Relaxed surfaces of Zr2Ti2C3 (C2/m)

Miller indices refer to the conventional cell with roughly a = 10.9 Å, b = 3.3 Å, c = 5.5 Å, beta = 104.3°. A slab's termination, or an adsorbate's site, needn't be the most stable one. Unless it was free, the lattice is the bulk crystal's, which may come from another functional.

A (001) slab with C2Ti2Zr4 beyond the crystal's formula (14 C, 10 Ti and 12 Zr atoms), relaxed in r2SCAN:
36
Lattice="3.2556 0 0 0 10.8602 0 0 0 29.3546" pbc="T T F"
Ti 0 2.502 7.64
C 1.628 3.769 8.016
Zr 0 5.234 8.707
Zr 1.628 10.8 8.72
C 0 1.344 9.344
Zr 1.628 2.839 10.187
Zr 0 8.278 10.252
C 1.628 9.785 10.708
C 0 4.456 10.785
Ti 0 0.251 11.245
Ti 1.628 5.694 11.311
Ti 0 3.792 12.817
Ti 1.628 9.214 12.786
C 1.628 5.081 13.298
C 0 10.503 13.29
Zr 1.628 1.239 13.937
Zr 0 6.682 13.966
C 0 2.723 14.677
C 1.628 8.154 14.677
Zr 1.628 4.208 15.418
Zr 0 9.625 15.388
C 1.628 0.366 16.057
C 0 5.805 16.064
Ti 0 1.655 16.537
Ti 1.628 7.093 16.568
Ti 1.628 10.613 18.044
Ti 0 5.196 18.109
C 0 0.991 18.569
C 1.628 6.522 18.646
Zr 0 8.029 19.102
Zr 1.628 2.608 19.168
C 0 4.103 20.011
Zr 0 0.213 20.648
Zr 1.628 5.507 20.635
C 1.628 1.678 21.338
Ti 0 2.945 21.715

A (001) slab (6 C, 4 Ti and 4 Zr atoms), relaxed in r2SCAN:
14
Lattice="3.2556 0 0 1.6278 5.4301 0 0 0 24.049" pbc="T T F"
Ti 3.256 2.426 7.625
C 1.628 3.63 7.982
Zr 3.256 5.247 8.68
C 3.256 1.342 9.338
Zr 1.628 2.8 10.175
C 3.256 4.422 10.76
Ti 3.256 0.27 11.248
Ti 3.256 3.815 12.801
C 1.628 5.094 13.289
Zr 1.628 1.286 13.874
C 3.256 2.743 14.711
Zr 1.628 4.268 15.369
C 1.628 0.455 16.067
Ti 3.256 1.66 16.424

A (001) slab with CZr2 beyond the crystal's formula (16 C, 10 Ti and 12 Zr atoms), relaxed in r2SCAN:
38
Lattice="3.2556 0 0 0 10.8602 0 0 0 29.3546" pbc="T T F"
Ti 0 2.495 7.627
C 1.628 3.705 7.98
Zr 0 5.308 8.737
Zr 1.628 10.815 8.712
C 0 1.354 9.361
C 1.628 6.783 9.402
Zr 0 8.203 10.123
Zr 1.628 2.84 10.19
C 1.628 9.843 10.716
C 0 4.451 10.785
Ti 0 0.247 11.248
Ti 1.628 5.718 11.292
Ti 0 3.805 12.829
Ti 1.628 9.221 12.793
C 1.628 5.077 13.308
C 0 10.497 13.276
Zr 1.628 1.251 13.93
Zr 0 6.68 13.967
C 0 2.723 14.677
C 1.628 8.154 14.677
Zr 1.628 4.196 15.425
Zr 0 9.627 15.388
C 1.628 0.369 16.046
C 0 5.81 16.079
Ti 0 1.642 16.526
Ti 1.628 7.086 16.562
Ti 0 5.2 18.107
Ti 1.628 10.589 18.063
C 0 0.996 18.57
C 1.628 6.464 18.638
Zr 1.628 2.607 19.165
Zr 0 8.104 19.232
C 0 4.093 19.993
C 1.628 9.524 19.953
Zr 0 0.139 20.618
Zr 1.628 5.492 20.642
C 1.628 1.742 21.375
Ti 0 2.952 21.728

A (001) slab with CZr2 beyond the crystal's formula (7 C, 4 Ti and 6 Zr atoms), relaxed in r2SCAN:
17
Lattice="3.2556 0 0 1.6278 5.4301 0 0 0 27.0584" pbc="T T F"
Zr 3.256 5.424 7.625
C 3.255 1.342 8.239
Zr 1.628 2.828 9.003
C 3.256 4.446 9.583
Ti 3.256 0.284 10.148
Ti 3.256 3.796 11.659
C 1.628 5.069 12.148
Zr 1.628 1.249 12.801
C 3.256 2.723 13.529
Zr 1.628 4.198 14.258
C 1.628 0.378 14.91
Ti 3.255 1.65 15.399
Ti 3.255 5.163 16.911
C 3.255 1.001 17.476
Zr 1.627 2.619 18.055
C 3.256 4.105 18.819
Zr 3.256 0.023 19.433

A (001) slab with CTi2Zr2 beyond the crystal's formula (16 C, 12 Ti and 12 Zr atoms), relaxed in r2SCAN:
40
Lattice="3.2556 0 0 0 10.8602 0 0 0 29.3546" pbc="T T F"
Ti 0 2.43 7.592
Ti 1.628 7.773 7.68
C 1.628 3.641 7.952
Zr 0 5.272 8.661
Zr 1.628 10.768 8.738
C 0 1.329 9.339
C 1.628 6.779 9.352
Zr 1.628 2.829 10.146
Zr 0 8.213 10.193
C 0 4.412 10.759
C 1.628 9.869 10.775
Ti 1.628 5.696 11.243
Ti 0 0.261 11.27
Ti 0 3.801 12.803
Ti 1.628 9.229 12.808
C 1.628 5.077 13.284
C 0 10.507 13.299
Zr 0 6.682 13.946
Zr 1.628 1.248 13.958
C 0 2.723 14.677
C 1.628 8.154 14.677
Zr 1.628 4.199 15.397
Zr 0 9.625 15.409
C 1.628 0.369 16.07
C 0 5.8 16.055
Ti 1.628 7.078 16.547
Ti 0 1.646 16.552
Ti 0 5.186 18.085
Ti 1.628 10.611 18.112
C 0 1.035 18.595
C 1.628 6.438 18.58
Zr 1.628 2.618 19.208
Zr 0 8.094 19.162
C 0 4.118 20.015
C 1.628 9.528 20.003
Zr 1.628 5.539 20.617
Zr 0 0.175 20.694
C 1.628 1.806 21.403
Ti 1.628 8.535 21.675
Ti 0 3.017 21.762

A (001) slab with Ti2Zr4 beyond the crystal's formula (12 C, 10 Ti and 12 Zr atoms), relaxed in r2SCAN:
34
Lattice="3.2556 0 0 0 10.8602 0 0 0 29.3546" pbc="T T F"
Ti 0 2.409 7.702
Zr 1.628 0.001 8.701
Zr 0 5.247 8.771
C 0 1.358 9.401
Zr 1.628 2.828 10.225
Zr 0 8.275 10.241
C 1.628 9.767 10.69
C 0 4.456 10.809
Ti 0 0.239 11.239
Ti 1.628 5.685 11.301
Ti 0 3.806 12.819
Ti 1.628 9.207 12.78
C 1.628 5.085 13.31
C 0 10.498 13.287
Zr 1.628 1.236 13.933
Zr 0 6.682 13.97
C 0 2.723 14.677
C 1.628 8.154 14.677
Zr 1.628 4.211 15.422
Zr 0 9.625 15.384
C 1.628 0.361 16.045
C 0 5.81 16.067
Ti 0 1.641 16.536
Ti 1.628 7.101 16.574
Ti 0 5.208 18.116
Ti 1.628 10.623 18.054
C 0 0.991 18.546
C 1.628 6.54 18.665
Zr 1.628 2.619 19.129
Zr 0 8.032 19.114
C 0 4.089 19.954
Zr 0 0.2 20.583
Zr 1.628 5.446 20.654
Ti 0 3.038 21.653

A (001) slab with F added as an adsorbate (18 C, 1 F, 12 Ti and 12 Zr atoms), relaxed in r2SCAN with the first 21 atoms held:
43
Lattice="4.8834 5.4301 0 -4.8834 5.4301 0 0 0 24.049" pbc="T T F"
Ti 0 2.426 6.375
Ti -1.628 7.856 6.375
Ti 1.628 7.856 6.375
C -1.628 3.63 6.732
C 1.628 3.63 6.732
C 0 9.06 6.732
Zr -3.256 5.247 7.43
Zr 0 5.247 7.43
Zr 3.256 5.247 7.43
C 0 1.342 8.088
C -1.628 6.772 8.088
C 1.628 6.772 8.088
Zr -1.628 2.8 8.925
Zr 1.628 2.8 8.925
Zr 0 8.23 8.925
C -3.256 4.422 9.51
C 0 4.422 9.51
C 3.256 4.422 9.51
Ti 0 0.27 9.998
Ti -1.628 5.7 9.998
Ti 1.628 5.7 9.998
Ti -3.255 3.801 11.542
Ti 0.01 3.822 11.553
Ti 3.246 3.822 11.553
C -1.625 5.089 12.034
C 1.628 5.105 12.047
C -0.002 10.519 12.033
Zr -3.255 6.712 12.58
Zr 0 6.713 12.649
Zr 3.257 6.713 12.649
C 0.015 2.743 13.462
C -1.642 8.174 13.462
C 1.628 8.165 13.469
Zr -1.631 4.278 14.101
Zr 0.004 9.709 14.101
Zr 1.628 4.259 14.156
C -3.255 5.825 14.73
C -0.007 5.879 14.854
C 3.263 5.879 14.853
Ti 0.092 1.674 15.17
Ti -1.72 7.104 15.17
Ti 1.628 7.078 15.192
F 1.628 2.821 16.081

A (20-3) slab (18 C, 12 Ti and 12 Zr atoms), relaxed in r2SCAN:
42
Lattice="3.2556 0 0 1.6278 15.8434 0 0 0 26.8954" pbc="T T F"
Ti 1.628 6.695 7.591
Zr 3.256 3.988 7.919
C 3.256 7.733 8.326
C 1.628 5.093 8.904
Ti 3.256 11.822 9.421
Zr 1.628 9.023 9.536
C 3.256 2.603 9.551
Zr 3.256 6.276 10.147
C 1.628 12.839 10.165
Ti 1.628 3.512 10.386
C 3.256 10.233 10.676
Ti 3.256 1.259 11.152
C 1.628 7.552 11.246
Zr 3.256 14.11 11.382
C 1.628 2.214 12.033
Zr 1.628 11.312 11.953
Ti 3.256 8.585 12.125
C 1.628 15.342 12.43
Ti 1.628 6.27 12.954
C 3.256 12.651 13.05
Zr 3.256 3.51 13.244
Zr 1.628 0.619 13.652
C 3.256 7.322 13.845
Ti 1.628 13.702 13.941
C 1.628 4.631 14.465
Ti 3.256 11.388 14.771
C 3.256 1.916 14.863
Zr 1.628 8.66 14.942
Zr 3.256 5.862 15.513
C 1.628 12.421 15.649
Ti 1.628 2.87 15.744
C 3.256 9.74 16.219
Ti 3.256 0.617 16.51
C 1.628 7.133 16.73
Zr 3.256 13.697 16.748
C 1.628 1.527 17.344
Zr 1.628 10.95 17.36
Ti 3.256 8.151 17.474
C 1.628 14.88 17.991
C 3.256 12.239 18.569
Zr 1.628 0.141 18.976
Ti 1.628 13.278 19.304

A (51-2) slab (21 C, 14 Ti and 14 Zr atoms), relaxed in r2SCAN:
49
Lattice="6.8812 0 0 -1.7454 8.3278 0 0 0 26.0173" pbc="T T F"
Zr 5.127 7.524 7.584
C 0.236 6.795 7.818
C 4.378 5.588 8.064
Ti 2.205 6.122 8.167
Ti -0.443 4.974 8.307
C 1.52 4.24 8.519
Zr 3.64 3.508 8.8
Zr 0.732 2.176 9.227
C 2.844 1.406 9.439
C -1.735 8.323 9.607
Ti 0.36 7.791 9.673
Ti 4.788 0.623 9.781
C 2.27 6.988 10.074
Zr 4.412 6.2 10.378
Zr 1.471 4.847 10.816
C 3.628 4.09 10.973
Ti 2.861 2.145 11.415
C 0.777 2.694 11.356
Ti 5.572 3.287 11.379
C 4.802 1.333 11.752
Zr 0.062 0.571 11.985
Zr 2.248 7.542 12.415
C 4.393 6.785 12.638
Ti 3.623 4.819 12.99
C 1.54 5.414 13.009
Ti -0.542 6.008 13.028
C 5.569 4.042 13.379
Zr 0.832 3.285 13.602
Zr 4.764 1.929 14.033
C 0.024 1.166 14.266
Ti 1.965 0.355 14.602
Ti 4.39 7.54 14.639
C 2.304 8.133 14.662
C -0.547 6.737 15.044
Zr 1.61 5.98 15.201
Zr 5.549 4.627 15.639
C 0.81 3.84 15.943
Ti 0.038 1.876 16.236
Ti 2.721 3.036 16.345
C 4.816 2.504 16.41
C 1.982 1.093 16.578
Zr 4.094 0.324 16.791
Zr -0.56 7.319 17.218
C 1.561 6.587 17.498
Ti 3.524 5.853 17.711
Ti 0.876 4.706 17.85
C 5.584 5.239 17.953
C 2.845 4.032 18.2
Zr 4.835 3.304 18.434

A (31-2) slab (18 C, 12 Ti and 12 Zr atoms), relaxed in r2SCAN:
42
Lattice="6.8812 0 0 2.0553 7.0078 0 0 0 25.8005" pbc="T T F"
Ti 7.77 4.183 7.547
C 0.891 2.218 7.627
Zr 2.781 6.899 7.879
C 2.838 4.505 7.999
Zr 2.909 2.199 8.436
C 4.85 6.863 8.594
Ti 4.788 4.832 8.747
C 6.815 4.658 9.367
Ti 6.815 6.763 9.462
Zr 6.804 2.322 9.731
C 6.863 0.019 9.926
Zr 2.127 4.716 10.268
C 2.086 2.366 10.508
Ti 2.061 0.208 10.595
C 4.02 0.131 11.406
Ti 4.038 2.252 11.387
Zr 6.038 4.792 11.688
C 6.114 2.491 11.925
Zr 6.18 0.19 12.175
Ti 1.316 2.708 12.461
C 8.188 4.841 12.466
C 3.264 2.643 13.334
Ti 3.255 4.776 13.34
Zr 3.217 0.285 13.625
C 5.338 4.993 13.876
Zr 5.414 2.692 14.112
C 5.377 0.345 14.395
Ti 7.414 5.231 14.413
Ti 0.455 0.267 15.205
C 2.484 5.117 15.293
Zr 2.444 2.767 15.532
C 2.533 0.457 15.875
Zr 4.648 5.162 16.069
Ti 4.637 0.721 16.339
C 4.637 2.826 16.434
Ti 6.664 2.652 17.054
C 6.602 0.621 17.206
Zr 1.662 5.285 17.365
C 1.733 2.979 17.802
Zr 1.789 0.585 17.922
C 3.679 5.265 18.173
Ti 3.682 3.301 18.254

A (20-1) slab (12 C, 8 Ti and 8 Zr atoms), relaxed in r2SCAN:
28
Lattice="3.2556 0 0 1.6278 6.6859 0 0 0 31.1464" pbc="T T F"
Zr 3.256 6.263 7.656
C 3.256 4.238 8.293
Ti 3.256 2.23 8.836
C 3.256 0.012 9.033
Ti 1.628 4.547 9.481
C 1.628 2.557 10.126
Zr 1.628 0.363 10.734
Zr 3.256 2.97 11.837
C 3.256 0.766 12.397
Ti 1.628 5.442 13.119
C 1.628 3.303 13.425
Ti 1.628 1.151 13.696
C 3.256 5.836 14.435
Zr 3.256 3.627 15.038
Zr 1.628 6.286 16.109
C 1.628 4.077 16.712
Ti 1.628 2.076 17.45
C 3.256 6.61 17.721
Ti 3.256 4.471 18.027
C 3.256 2.461 18.749
Zr 3.256 0.257 19.31
Zr 1.628 2.864 20.413
C 1.628 0.67 21.021
Ti 3.256 5.365 21.665
C 3.256 3.215 22.114
Ti 3.256 0.997 22.31
C 1.628 5.675 22.854
Zr 1.628 3.65 23.49

A (401) slab (15 C, 10 Ti and 10 Zr atoms), relaxed in r2SCAN with the first 14 atoms held:
35
Lattice="3.2556 0 0 1.6278 13.382 0 0 0 26.075" pbc="T T F"
Zr 3.256 3.2 11.234
C 3.256 7.094 11.399
Ti 3.256 10.899 11.806
C 1.628 1.728 11.961
Ti 1.628 5.939 12.116
C 1.628 9.745 12.523
Zr 3.256 0.257 12.689
Zr 3.256 8.237 13.386
C 3.256 12.131 13.552
Ti 1.628 2.554 13.959
C 1.628 6.765 14.114
Ti 1.628 10.976 14.269
C 3.256 1.399 14.676
Zr 3.256 5.293 14.841
Ti 3.256 0.706 7.64
C 3.256 4.948 7.945
C 3.256 12.991 8.201
Zr 1.628 3.636 8.321
C 3.256 1.97 9.221
Zr 1.628 11.548 9.208
Ti 3.256 5.782 9.673
C 3.256 10.109 9.81
Ti 1.628 0.88 10.007
C 1.628 4.663 10.386
Zr 1.628 8.661 10.577
Zr 3.256 13.209 15.534
C 1.628 3.79 15.743
Ti 1.628 7.61 16.058
Ti 3.256 2.63 16.324
C 1.628 11.739 16.259
C 3.256 6.421 16.865
Zr 3.256 10.279 16.857
Zr 1.628 5.02 17.62
C 1.628 8.866 17.899
Ti 3.256 7.754 18.439
